Relaxed structures from a DFT study of interstitial H near the interface of amorphous Al2O3 on amorphous In3GaZn2O8

They can include metastable forms and reference structures, such as a clean host or a free molecule. Learned potentials proposed many of the starting structures, and made any amorphous part.

A periodic cell (Al52Ga10HIn30O158Zn20, charge +1), relaxed in r2SCAN:
271
Lattice="11 0 0 0 11 0 0 0 26.1985" pbc="T T T"
O 7.541 9.482 0.244
O 0.336 10.069 0.202
In 8.235 3.533 0.417
In 2.56 3.748 0.648
O 5.528 7.163 0.608
Zn 3.604 0.343 0.782
Zn 6.955 0.252 0.821
O 9.224 5.199 1.006
Ga 5.728 5.279 1.053
In 3.458 7.457 1.098
O 1.309 7.733 1.148
In 9.395 9.105 1.084
O 5.987 3.202 1.157
O 3.853 5.22 1.423
In 0.097 6.021 1.425
Zn 0.05 2.421 1.622
O 9.182 2.244 1.714
O 3.272 9.672 1.734
O 3.296 2.039 1.917
Zn 1.337 9.718 1.957
O 1.034 3.986 2.264
O 5.855 0.118 2.429
O 9.452 7.495 2.414
O 0.864 0.793 2.561
O 8.856 10.522 2.573
Zn 8.463 5.735 2.722
In 5.339 2.126 2.797
O 6.529 5.644 2.755
O 3.928 7.263 3.163
Zn 4.123 5.188 3.425
Ga 10.329 0.095 3.51
Ga 2.342 1.536 3.474
Zn 8.873 2.726 3.542
O 0.572 6.511 3.62
O 0.25 9.442 3.638
In 4.281 9.448 3.571
O 7.165 1.966 3.949
O 9.442 4.506 4.015
Ga 10.199 7.737 4.127
O 4.712 3.525 4.211
O 6.153 8.921 4.206
In 7.265 10.698 4.151
O 3.543 0.361 4.279
In 0.648 4.434 4.319
Zn 2.312 7.12 4.298
O 10.046 1.5 4.616
In 6.42 6.887 4.579
O 2.656 5.286 4.831
O 1.769 2.574 4.887
O 8.545 7.127 5.019
O 2.953 8.709 5.234
Zn 1.188 9.491 5.38
In 6.316 2.872 5.637
O 8.84 10.157 5.582
O 6.854 4.989 5.687
O 10.852 8.098 5.911
Zn 4.309 0.492 6.048
O 6.342 0.484 5.992
In 8.96 4.995 6.064
In 3.146 3.88 6.19
O 0.108 4.834 6.316
O 5.17 6.933 6.284
In 9.156 1.037 6.48
Zn 1.177 1.582 6.52
O 4.513 2.365 6.618
O 8.139 2.948 6.758
In 8.878 8.406 6.852
O 1.211 10.649 6.872
Zn 0.392 6.562 7.068
In 3.884 8.246 7.134
Zn 5.866 5.472 7.321
O 10.623 1.93 7.551
O 4.296 10.294 7.623
O 2.117 2.839 7.737
O 9.365 6.428 7.666
O 1.784 7.75 7.888
O 7.174 8.74 8.012
In 6.427 10.753 8.007
O 4.174 4.71 8.077
Ga 0.932 9.464 8.222
O 8.351 0.549 8.395
In 3.991 2.54 8.702
O 10.177 9.158 8.813
O 5.941 1.704 8.922
In 7.779 2.763 8.857
O 6.831 4.814 8.925
In 0.379 3.016 9.097
Zn 8.638 5.595 9.255
O 4.37 8.017 9.256
O 9.445 3.847 9.721
Zn 2.288 7.479 9.824
In 6.567 8.158 9.929
O 1.803 9.657 9.851
In 3.936 10.11 9.852
O 3.238 1.088 10.022
In 4.83 5.197 10.044
In 9.271 0.06 10.171
O 6.054 10.201 10.223
O 10.829 1.364 10.438
O 1.809 3.72 10.416
O 8.512 7.184 10.438
Ga 10.165 8.04 10.351
Zn 1.472 0.436 10.673
O 4.628 3.247 10.726
O 0.541 6.901 10.655
Zn 5.955 1.648 10.925
O 7.95 1.664 10.892
O 3.207 6.279 11.066
O 6.033 6.473 11.171
O 9.853 9.503 11.537
Ga 2.996 2.72 11.56
In 9.26 2.941 11.84
In 1.422 5.287 11.868
O 3.722 9.498 11.982
Zn 7.883 6.353 12.162
O 2.096 1.267 12.345
In 4.5 7.455 12.283
O 10.819 4.027 12.494
O 5.266 1.223 12.678
O 7.986 4.508 12.684
O 6.241 8.58 12.683
Zn 5.511 10.344 12.709
O 2.877 4.042 12.857
O 9.992 1.427 13.338
Ga 9.903 8.928 13.302
O 8.676 7.539 13.533
Ga 0.815 1.412 13.608
In 2.415 9.39 13.566
O 0.593 8.303 13.731
O 3.4 7.483 13.987
O 0.944 5.602 14.107
Ga 5.848 1.977 14.22
Al 10.973 4.174 14.225
O 5.623 3.837 14.261
Al 7.423 4.154 14.303
Zn 3.826 4.507 14.343
O 7.644 2.379 14.543
O 1.214 10.838 14.503
In 7.119 8.56 14.575
O 6.323 10.515 14.665
O 0.96 2.83 14.776
O 9.379 9.9 14.822
Al 0.73 7.052 14.979
In 9.136 1.064 15.229
O 9.534 4.387 15.269
O 7.287 5.619 15.398
O 3.054 9.368 15.662
Al 3.642 7.627 15.826
O 4.044 5.748 15.9
O 10.19 7.239 15.893
O 5.613 7.669 15.921
H 3.052 1.247 16.023
O 5.135 1.55 15.966
Al 8.961 5.948 16.008
O 1.926 6.912 16.237
Al 1.742 10.399 16.17
Al 6.129 0.071 16.306
Al 9.724 8.943 16.312
O 3.009 3.508 16.35
Al 5.763 5.849 16.408
O 2.227 1.108 16.518
Al 1.244 2.665 16.559
O 8.044 8.467 16.625
O 10.45 2.007 16.739
Al 2.376 5.205 16.681
O 7.814 0.397 16.799
O 0.251 9.734 16.942
Al 4.547 2.899 17.034
O 0.66 4.352 17.026
Al 9.785 3.616 17.27
O 5.733 4.182 17.271
O 5.468 9.851 17.382
Al 6.5 8.278 17.489
O 8.895 5.202 17.621
O 8.065 2.899 17.784
O 3.834 7.785 17.846
O 6.594 6.425 17.966
Al 7.276 4.457 18.134
O 2.574 10.356 18.16
Al 7.911 1.25 18.342
Al 4.054 9.436 18.337
O 2.547 5.316 18.436
O 4.17 2.002 18.501
O 1.442 2.494 18.592
Al 0.808 9.653 18.685
Al 2.56 1.103 18.902
Al 2.691 6.982 18.93
Al 1.077 4.396 19.033
O 10.262 3.523 19.118
O 6.458 0.641 19.159
O 1.327 8.048 19.152
O 6.79 8.573 19.241
O 10.139 9.14 19.284
O 9.321 0.901 19.36
O 0.05 5.803 19.438
Al 10.869 1.861 19.467
O 0.814 0.24 19.552
Al 7.191 6.844 19.689
O 7.489 4.754 19.877
Al 9.429 5.073 19.892
Al 10.64 7.477 19.906
Al 5.087 1.565 20.017
O 8.906 6.846 20.005
O 4.484 9.409 20.122
Al 6.345 10.018 20.29
Al 9.44 10.383 20.285
O 3.332 0.92 20.511
O 3.412 6.809 20.527
O 1.84 4.289 20.83
O 5.912 6.419 20.861
O 5.913 2.856 20.983
O 7.935 10.235 21.075
O 0.45 1.948 21.202
Al 6.123 4.664 21.32
Al 4.797 7.781 21.29
O 5.556 0.384 21.392
Al 0.928 0.237 21.508
O 2.03 9.847 21.538
Al 3.768 10.462 21.541
O 9.815 4.671 21.587
Al 2.916 5.502 21.593
O 0.097 7.484 21.622
O 10.377 10.462 21.752
O 6.123 8.817 21.949
Al 1.349 3.128 22.072
O 4.339 4.601 22.179
Al 6.502 1.691 22.336
Al 1.657 8.188 22.38
Al 0.061 5.793 22.496
O 3.594 8.327 22.568
O 8.163 2.312 22.693
O 1.849 6.319 22.741
Al 7.499 9.6 22.664
O 7.159 4.879 22.826
O 2.741 2.47 23.007
Al 8.807 4.139 22.96
O 0.595 4.076 23.307
O 3.954 10.944 23.319
O 1.013 0.488 23.414
Al 10.384 10.001 23.438
Al 4.127 3.446 23.514
O 8.922 8.911 23.47
O 6.976 0.1 23.562
O 5.564 2.421 23.691
O 9.759 5.902 23.736
Al 2.641 0.922 23.893
O 0.707 8.841 23.854
O 4.956 6.446 24.042
Al 6.503 5.771 24.233
Al 4.099 7.918 24.203
Al 8.569 1.573 24.279
Al 9.189 7.386 24.42
Al 5.382 10.812 24.375
O 9.819 0.339 24.565
O 9.327 3.38 24.597
O 7.499 7.122 24.848
O 5.343 9.102 24.818
Al 0.061 3.856 24.957
O 3.982 3.404 25.299
O 2.768 8.039 25.331
Al 0.518 0.61 25.363
O 2.332 0.63 25.562
Al 5.667 2.605 25.593
O 6.549 4.61 25.57
Al 0.978 8.414 25.619
O 7.449 1.801 25.651
O 5.17 0.783 25.844
O 10.221 7.777 25.785
Al 6.505 8.223 25.838
O 0.437 2.337 25.854
O 1.003 4.962 25.957

A periodic cell (Al52Ga10HIn30O158Zn20, net moment 1 μB), relaxed in r2SCAN:
271
Lattice="11 0 0 0 11 0 0 0 26.1985" pbc="T T T"
O 7.538 9.477 0.245
O 0.333 10.07 0.208
In 8.238 3.521 0.399
In 2.553 3.747 0.645
O 5.541 7.166 0.627
Zn 6.936 0.24 0.814
Zn 3.596 0.339 0.775
O 9.222 5.186 1.013
Ga 5.729 5.274 1.05
In 3.464 7.457 1.104
In 9.393 9.109 1.084
O 5.972 3.194 1.152
O 1.312 7.734 1.158
O 3.851 5.22 1.418
In 0.088 6.03 1.423
Zn 0.045 2.42 1.627
O 9.177 2.241 1.712
O 3.271 9.675 1.739
O 3.29 2.037 1.911
Zn 1.335 9.718 1.959
O 1.036 3.979 2.27
O 5.849 0.112 2.429
O 9.444 7.493 2.413
O 0.862 0.791 2.564
O 8.852 10.522 2.572
Zn 8.456 5.73 2.721
In 5.331 2.122 2.795
O 6.523 5.635 2.759
O 3.931 7.264 3.167
Zn 4.125 5.191 3.421
Ga 10.324 0.093 3.511
Ga 2.338 1.543 3.471
Zn 8.867 2.732 3.536
O 0.57 6.512 3.618
O 0.244 9.441 3.634
In 4.282 9.456 3.572
O 7.16 1.97 3.94
O 9.44 4.508 4.018
Ga 10.193 7.736 4.125
In 7.264 10.701 4.149
O 4.711 3.527 4.203
O 6.152 8.924 4.209
O 3.549 0.374 4.273
In 0.648 4.436 4.318
Zn 2.311 7.124 4.297
O 10.043 1.507 4.604
In 6.417 6.889 4.579
O 2.656 5.29 4.826
O 1.771 2.58 4.884
O 8.541 7.132 5.016
O 2.947 8.721 5.225
Zn 1.18 9.493 5.378
In 6.314 2.882 5.629
O 8.847 10.163 5.569
O 6.852 4.999 5.685
O 10.849 8.1 5.904
Zn 4.309 0.503 6.046
O 6.341 0.489 5.981
In 8.961 4.995 6.067
In 3.143 3.895 6.197
O 0.113 4.846 6.311
O 5.15 6.929 6.272
In 9.163 1.045 6.473
Zn 1.179 1.592 6.518
O 4.514 2.377 6.61
O 8.134 2.953 6.744
In 8.88 8.412 6.851
O 1.183 10.661 6.865
Zn 0.39 6.57 7.072
In 3.887 8.261 7.129
Zn 5.863 5.482 7.323
O 10.616 1.989 7.514
O 4.295 10.305 7.61
O 2.123 2.84 7.733
O 9.366 6.43 7.66
O 1.787 7.763 7.872
O 7.162 8.732 7.987
In 6.43 10.755 7.996
O 4.171 4.718 8.075
Ga 0.934 9.473 8.218
O 8.36 0.545 8.374
In 3.997 2.543 8.698
In 7.786 2.773 8.847
O 10.176 9.16 8.792
O 5.95 1.713 8.905
O 6.831 4.821 8.916
In 0.38 3.031 9.093
O 4.37 8.036 9.243
Zn 8.638 5.6 9.256
O 9.447 3.855 9.704
Zn 2.285 7.507 9.817
O 1.812 9.653 9.843
In 6.561 8.165 9.92
In 3.952 10.114 9.872
O 3.248 1.08 9.995
In 4.82 5.202 10.052
In 9.274 0.07 10.162
O 6.076 10.212 10.186
Ga 10.155 8.054 10.341
O 10.852 1.352 10.379
O 1.828 3.761 10.382
O 8.503 7.201 10.413
O 0.529 6.909 10.616
Zn 1.489 0.441 10.656
O 4.626 3.245 10.717
Zn 5.966 1.625 10.904
O 7.964 1.669 10.859
O 3.202 6.313 11.055
O 6.015 6.489 11.154
O 9.853 9.517 11.518
Ga 2.984 2.772 11.552
In 9.239 2.944 11.85
In 1.416 5.325 11.847
O 3.737 9.537 12.006
Zn 7.874 6.378 12.145
O 2.087 1.313 12.309
In 4.486 7.472 12.3
O 10.848 3.998 12.432
O 7.962 4.524 12.603
O 5.364 1.216 12.671
O 6.252 8.561 12.671
O 2.897 4.106 12.834
Zn 5.535 10.336 12.785
O 10.007 1.396 13.297
Ga 9.916 8.964 13.298
O 8.703 7.559 13.495
Ga 0.824 1.445 13.601
In 2.459 9.472 13.642
O 0.621 8.386 13.727
O 0.896 5.67 14.018
O 3.394 7.537 14.004
H 3.541 1.993 14.126
Ga 5.868 2.054 14.209
O 5.679 3.904 14.242
Al 10.951 4.224 14.159
Al 7.524 4.207 14.285
Zn 3.829 4.441 14.384
O 7.688 2.407 14.472
In 7.128 8.499 14.58
O 1.316 10.958 14.572
O 0.928 2.883 14.741
O 6.34 10.445 14.677
O 9.399 9.92 14.819
Al 0.744 7.099 14.947
O 9.44 4.488 15.048
In 9.133 1.075 15.211
O 7.273 5.703 15.352
O 3.058 9.393 15.72
Al 3.631 7.64 15.85
O 4.034 5.769 15.896
O 10.201 7.258 15.859
O 5.608 7.682 15.937
O 5.269 1.577 15.959
Al 8.961 5.976 15.956
O 1.912 6.898 16.222
Al 6.149 0.057 16.296
O 3 3.53 16.298
Al 9.754 8.963 16.311
Al 1.814 10.531 16.268
Al 5.754 5.855 16.383
Al 1.218 2.647 16.506
O 8.069 8.457 16.623
O 10.381 2.064 16.692
Al 2.365 5.205 16.693
O 7.834 0.384 16.8
O 2.05 1.148 16.883
O 0.275 9.73 16.937
Al 4.533 2.871 16.968
O 0.635 4.327 17.034
O 5.721 4.189 17.224
Al 9.764 3.592 17.38
O 5.487 9.849 17.397
O 8.875 5.176 17.538
Al 6.522 8.277 17.489
O 8.025 2.894 17.817
O 3.842 7.761 17.865
O 6.6 6.418 17.964
Al 7.25 4.467 18.113
O 2.578 10.269 18.224
Al 7.902 1.24 18.343
Al 4.073 9.415 18.346
O 2.532 5.318 18.449
O 4.187 2.047 18.466
Al 2.525 1.147 18.719
Al 0.818 9.639 18.676
O 1.414 2.592 18.807
Al 2.689 6.979 18.949
Al 1.086 4.392 19.079
O 6.451 0.629 19.167
O 10.18 3.513 19.178
O 1.307 8.019 19.165
O 6.803 8.567 19.247
O 10.131 9.117 19.277
O 9.308 0.907 19.372
O 0.019 5.777 19.448
Al 10.866 1.874 19.537
O 0.769 0.229 19.561
Al 7.187 6.836 19.691
O 7.475 4.765 19.869
Al 10.639 7.462 19.91
Al 5.054 1.575 19.974
Al 9.411 5.061 19.95
O 8.898 6.834 20.036
O 4.507 9.392 20.141
Al 6.354 10.025 20.286
Al 9.453 10.377 20.268
O 3.323 0.913 20.413
O 3.402 6.811 20.552
O 1.81 4.338 20.902
O 5.903 6.425 20.87
O 5.888 2.867 20.97
O 7.944 10.238 21.073
O 0.411 1.927 21.279
Al 6.109 4.67 21.317
Al 4.796 7.799 21.297
O 5.543 0.398 21.39
Al 0.928 0.214 21.466
Al 3.766 10.512 21.486
O 9.809 4.657 21.632
Al 2.913 5.524 21.644
O 0.12 7.454 21.627
O 2.05 9.846 21.551
O 10.384 10.428 21.744
O 6.135 8.816 21.975
Al 1.345 3.12 22.09
O 4.333 4.602 22.208
Al 6.477 1.71 22.303
Al 1.67 8.176 22.393
Al 0.079 5.777 22.527
O 3.593 8.29 22.589
O 8.141 2.302 22.69
Al 7.524 9.595 22.66
O 7.152 4.871 22.829
O 1.856 6.325 22.809
O 2.735 2.432 23.007
Al 8.787 4.102 22.973
O 0.61 4.065 23.337
O 3.952 10.93 23.3
O 0.988 0.435 23.44
Al 10.416 10.011 23.438
Al 4.112 3.422 23.515
O 8.943 8.912 23.478
O 7.001 0.098 23.576
O 5.557 2.407 23.689
O 9.787 5.901 23.775
Al 2.623 0.877 23.885
O 0.71 8.819 23.865
O 4.959 6.435 24.095
Al 6.51 5.766 24.238
Al 4.1 7.907 24.216
Al 8.505 1.501 24.261
Al 9.204 7.389 24.425
Al 5.381 10.803 24.354
O 9.801 0.329 24.576
O 9.31 3.367 24.601
O 7.509 7.12 24.847
O 5.342 9.099 24.824
Al 0.039 3.859 24.968
O 3.977 3.396 25.299
Al 0.504 0.613 25.366
O 2.775 8.047 25.351
O 2.324 0.628 25.563
Al 5.655 2.59 25.594
O 6.56 4.608 25.577
Al 0.981 8.411 25.627
O 7.43 1.788 25.658
O 5.159 0.767 25.832
O 10.224 7.774 25.806
Al 6.507 8.216 25.834
O 0.429 2.338 25.863
O 0.992 4.96 25.971

A periodic cell (Al52Ga10HIn30O158Zn20, net moment 1 μB), relaxed in r2SCAN:
271
Lattice="11 0 0 0 11 0 0 0 26.1985" pbc="T T T"
O 7.539 9.488 0.232
O 0.333 10.076 0.195
In 8.216 3.537 0.417
In 2.551 3.747 0.647
O 5.52 7.169 0.594
Zn 3.601 0.343 0.776
Zn 6.955 0.258 0.812
O 9.221 5.2 0.988
Ga 5.719 5.284 1.042
O 5.972 3.199 1.141
In 3.449 7.46 1.101
O 1.299 7.739 1.147
In 9.391 9.11 1.083
O 3.845 5.223 1.411
In 0.093 6.023 1.43
Zn 0.037 2.417 1.629
O 9.167 2.247 1.704
O 3.268 9.673 1.727
O 3.286 2.039 1.905
Zn 1.332 9.724 1.957
O 1.028 3.981 2.26
O 5.848 0.124 2.408
O 9.445 7.495 2.407
O 0.855 0.789 2.556
O 8.851 10.532 2.559
O 6.524 5.641 2.737
Zn 8.457 5.736 2.708
In 5.33 2.127 2.791
O 3.921 7.261 3.159
Zn 4.122 5.193 3.42
Ga 10.319 0.089 3.518
Ga 2.334 1.536 3.467
Zn 8.864 2.732 3.536
O 0.568 6.508 3.612
O 0.242 9.439 3.631
In 4.274 9.448 3.57
O 7.159 1.969 3.938
O 9.438 4.513 4.001
Ga 10.196 7.734 4.122
In 7.256 10.699 4.136
O 4.707 3.528 4.2
O 6.157 8.916 4.174
O 3.541 0.364 4.265
In 0.644 4.43 4.316
Zn 2.308 7.12 4.304
O 10.052 1.515 4.603
In 6.417 6.886 4.574
O 2.65 5.286 4.822
O 1.769 2.574 4.883
O 8.544 7.128 5.014
O 2.954 8.711 5.229
Zn 1.187 9.489 5.372
In 6.309 2.872 5.631
O 8.851 10.163 5.551
O 6.846 4.989 5.677
O 10.857 8.094 5.903
Zn 4.291 0.494 6.044
O 6.325 0.478 5.969
In 8.955 4.999 6.054
In 3.144 3.888 6.189
O 0.102 4.826 6.311
O 5.174 6.942 6.286
In 9.159 1.044 6.461
Zn 1.181 1.577 6.513
O 4.505 2.366 6.611
O 8.145 2.951 6.742
In 8.879 8.413 6.842
O 1.233 10.645 6.866
Zn 0.388 6.555 7.068
In 3.883 8.249 7.14
Zn 5.87 5.477 7.319
O 10.63 1.897 7.56
O 4.285 10.303 7.63
O 2.116 2.836 7.736
O 9.367 6.431 7.659
O 1.788 7.741 7.887
O 7.171 8.752 8.001
In 6.421 10.759 7.987
O 4.179 4.708 8.08
Ga 0.945 9.461 8.214
O 8.346 0.554 8.367
In 3.988 2.547 8.703
In 7.782 2.763 8.841
O 10.187 9.155 8.798
O 5.934 1.704 8.895
O 6.847 4.806 8.918
In 0.389 2.996 9.098
Zn 8.65 5.591 9.246
O 4.366 8.029 9.278
O 9.466 3.844 9.735
Zn 2.293 7.454 9.816
In 6.568 8.177 9.924
O 1.809 9.651 9.852
In 3.937 10.122 9.854
In 4.862 5.184 10.046
In 9.278 0.044 10.135
O 3.236 1.11 10.068
O 6.051 10.23 10.231
Ga 10.182 8.022 10.327
O 1.853 3.665 10.415
O 8.52 7.189 10.418
O 10.837 1.35 10.451
O 0.542 6.855 10.639
Zn 1.465 0.407 10.693
O 4.666 3.237 10.734
Zn 5.968 1.603 10.898
O 7.951 1.651 10.861
O 3.213 6.252 11.066
O 6.036 6.477 11.175
O 9.874 9.49 11.513
Ga 3.053 2.656 11.562
In 9.24 2.926 11.821
In 1.446 5.224 11.83
O 3.732 9.548 11.998
Zn 7.871 6.38 12.126
In 4.476 7.477 12.256
O 2.118 1.197 12.406
O 10.976 3.716 12.524
O 8.071 4.545 12.644
O 5.286 1.241 12.682
O 6.237 8.573 12.653
Zn 5.557 10.361 12.716
O 2.873 3.975 12.882
O 9.957 1.339 13.323
Ga 9.879 8.938 13.269
Ga 0.747 1.679 13.46
O 8.679 7.559 13.528
In 2.457 9.486 13.597
O 0.62 8.443 13.748
O 0.789 5.706 13.916
O 3.393 7.535 13.979
Ga 5.877 2.065 14.185
O 5.689 3.918 14.206
Al 10.945 4.226 14.21
Al 7.527 4.219 14.29
Zn 3.854 4.489 14.343
O 7.681 2.427 14.493
In 7.068 8.48 14.558
H 0.243 10.54 14.643
O 1.126 10.98 14.637
O 6.391 10.464 14.651
O 0.918 2.893 14.813
O 9.576 9.96 14.84
Al 0.734 7.102 14.908
O 9.448 4.472 15.119
In 9.12 1.115 15.25
O 7.275 5.711 15.356
O 3.046 9.427 15.644
Al 3.626 7.64 15.813
O 5.239 1.579 15.916
O 4.041 5.769 15.879
O 10.212 7.254 15.862
O 5.597 7.689 15.93
Al 8.954 5.992 15.976
O 1.913 6.882 16.164
Al 6.147 0.07 16.267
O 3.001 3.536 16.312
Al 9.773 8.95 16.325
Al 5.754 5.858 16.386
Al 1.86 10.506 16.367
Al 1.234 2.649 16.566
O 8.074 8.475 16.589
O 10.39 2.057 16.744
Al 2.373 5.204 16.689
O 7.824 0.394 16.799
O 2.096 1.146 16.867
Al 4.532 2.87 16.957
O 0.631 4.353 17.027
O 0.301 9.712 16.958
O 5.723 4.191 17.214
Al 9.769 3.618 17.361
O 5.481 9.856 17.366
Al 6.534 8.293 17.474
O 8.867 5.197 17.56
O 8.029 2.901 17.806
O 3.813 7.776 17.83
O 6.592 6.436 17.953
Al 7.247 4.465 18.114
O 2.589 10.253 18.194
Al 7.9 1.249 18.346
O 2.527 5.337 18.441
Al 4.095 9.411 18.352
O 4.201 2.046 18.46
Al 2.538 1.156 18.722
O 1.418 2.607 18.747
Al 0.815 9.639 18.707
Al 2.689 6.991 18.949
Al 1.077 4.412 19.072
O 6.452 0.628 19.16
O 10.189 3.529 19.165
O 1.306 8.024 19.175
O 6.802 8.582 19.229
O 10.128 9.131 19.282
O 9.311 0.912 19.366
O 0.011 5.796 19.438
O 0.794 0.251 19.533
Al 10.866 1.883 19.504
Al 7.178 6.845 19.685
O 7.469 4.772 19.863
Al 9.404 5.073 19.937
Al 10.628 7.471 19.918
Al 5.063 1.577 19.976
O 8.888 6.848 20.028
O 4.503 9.39 20.132
Al 6.35 10.027 20.292
Al 9.441 10.389 20.273
O 3.324 0.913 20.401
O 3.406 6.817 20.545
O 1.806 4.343 20.882
O 5.898 6.427 20.859
O 5.899 2.864 20.966
O 7.937 10.249 21.076
O 0.42 1.945 21.242
Al 6.105 4.669 21.315
Al 4.795 7.794 21.31
O 5.535 0.397 21.378
Al 0.931 0.236 21.469
O 2.039 9.852 21.521
Al 3.761 10.51 21.487
O 9.807 4.671 21.616
Al 2.909 5.527 21.632
O 0.105 7.47 21.629
O 10.387 10.448 21.733
O 6.137 8.818 21.954
Al 1.335 3.134 22.083
O 4.329 4.601 22.185
Al 6.487 1.7 22.315
Al 1.661 8.193 22.388
Al 0.069 5.791 22.522
O 3.586 8.318 22.579
O 8.147 2.318 22.687
Al 7.511 9.607 22.665
O 7.148 4.885 22.819
O 1.85 6.335 22.788
O 2.731 2.453 22.992
Al 8.79 4.135 22.972
O 0.598 4.079 23.329
O 3.944 10.945 23.29
O 0.997 0.461 23.412
Al 10.407 10.025 23.43
Al 4.112 3.435 23.507
O 8.937 8.927 23.467
O 6.972 0.107 23.552
O 5.554 2.419 23.678
O 9.76 5.91 23.753
Al 2.624 0.903 23.881
O 0.709 8.842 23.853
O 4.951 6.452 24.033
Al 6.498 5.781 24.227
Al 4.091 7.919 24.21
Al 8.549 1.568 24.27
Al 9.189 7.401 24.417
Al 5.369 10.815 24.352
O 9.81 0.351 24.56
O 9.313 3.38 24.596
O 7.493 7.137 24.832
O 5.335 9.109 24.811
Al 0.043 3.864 24.971
O 3.971 3.404 25.287
O 2.763 8.046 25.336
Al 0.509 0.617 25.368
O 2.325 0.635 25.553
O 7.434 1.803 25.643
Al 5.652 2.599 25.584
O 6.544 4.62 25.561
Al 0.973 8.42 25.62
O 5.154 0.782 25.822
O 10.216 7.788 25.784
Al 6.499 8.233 25.831
O 0.426 2.341 25.857
O 0.996 4.968 25.961
